Relaxed structures: GaAs0.6875P0.3125/In0.125Ga0.875As on GaAs(001)

Each layer is strained to the substrate's lattice, and an alloy is one quasirandom cell.

A superlattice of the two layers (As42Ga44In4P6), relaxed in r2SCAN:
96
Lattice="7.9917 0 0 0 7.9917 0 0 0 33.8336" pbc="T T T"
Ga 0.017 4.016 0.651
Ga 3.982 4.012 0.704
Ga 4.02 7.969 0.706
Ga 7.971 7.97 0.694
P 6 7.988 2.038
As 1.986 4.019 2.092
As 6.009 3.996 2.052
As 1.995 7.967 2.097
Ga 5.999 1.948 3.409
Ga 6.003 6.041 3.408
Ga 1.994 2.004 3.47
Ga 1.99 5.987 3.511
As 4.015 2 4.845
As 4.024 5.992 4.843
As 7.973 1.998 4.854
As 7.964 5.993 4.87
Ga 4.003 7.985 6.233
Ga 7.986 0.004 6.252
Ga 4.053 4.004 6.263
Ga 7.933 3.992 6.282
As 2.006 4.003 7.631
P 5.985 4.001 7.641
As 2.005 7.983 7.631
As 5.988 7.987 7.638
Ga 2.043 1.991 9.019
Ga 5.952 2.041 8.976
Ga 5.993 5.952 9.007
Ga 1.998 5.999 9.054
P 4.015 1.992 10.335
P 4.012 6 10.337
As 7.975 1.999 10.352
P 7.974 5.993 10.352
Ga 4.002 3.996 11.614
Ga 4.051 0 11.671
Ga 7.985 4.041 11.697
Ga 7.932 7.948 11.714
As 2.009 0.003 13.044
As 2.032 3.995 13.034
As 5.959 4.002 13.056
P 5.979 7.984 13.078
Ga 5.972 1.966 14.424
Ga 2.031 5.986 14.422
Ga 5.957 6.026 14.434
Ga 2.017 2.008 14.451
As 7.985 2.078 15.802
As 0.013 5.919 15.761
As 3.999 1.985 15.896
As 3.976 6.005 15.879
Ga 0.012 4.019 17.269
Ga 3.987 4.008 17.291
In 0.028 7.976 17.303
Ga 3.969 7.977 17.318
As 1.995 3.997 18.739
As 6.001 4.089 18.661
As 5.905 7.896 18.754
As 2.086 0.005 18.855
Ga 2.012 2.026 20.217
In 5.985 2.02 20.202
Ga 2.012 5.972 20.21
Ga 5.979 5.972 20.205
As 3.997 5.975 21.639
As 7.99 5.99 21.618
As 0.089 2.001 21.702
As 3.911 2.01 21.72
Ga 0.014 4.012 23.073
Ga 3.984 4.01 23.074
Ga 0.014 7.975 23.07
Ga 3.981 7.973 23.071
As 5.993 -0.001 24.478
As 2.011 4.01 24.478
As 5.982 3.996 24.459
As 1.998 7.979 24.498
Ga 2.012 2.013 25.884
Ga 5.978 2.013 25.887
Ga 2.011 5.982 25.883
Ga 5.975 5.98 25.885
As 0.01 5.909 27.236
As 3.992 1.998 27.337
As 0.002 2.088 27.258
As 3.977 5.994 27.316
Ga 0.025 4.014 28.742
Ga 3.976 4.01 28.745
Ga 3.975 7.977 28.746
In 0.02 7.981 28.756
As 5.996 4.086 30.108
As 2.002 3.995 30.216
As 5.895 7.9 30.203
As 2.094 0.004 30.289
Ga 5.972 5.969 31.647
Ga 2.022 2.007 31.675
In 5.979 2.023 31.654
Ga 2.018 5.986 31.665
As 0.088 1.988 33.144
As 4.002 5.977 33.098
As 7.985 6.002 33.052
As 3.915 2.006 33.188
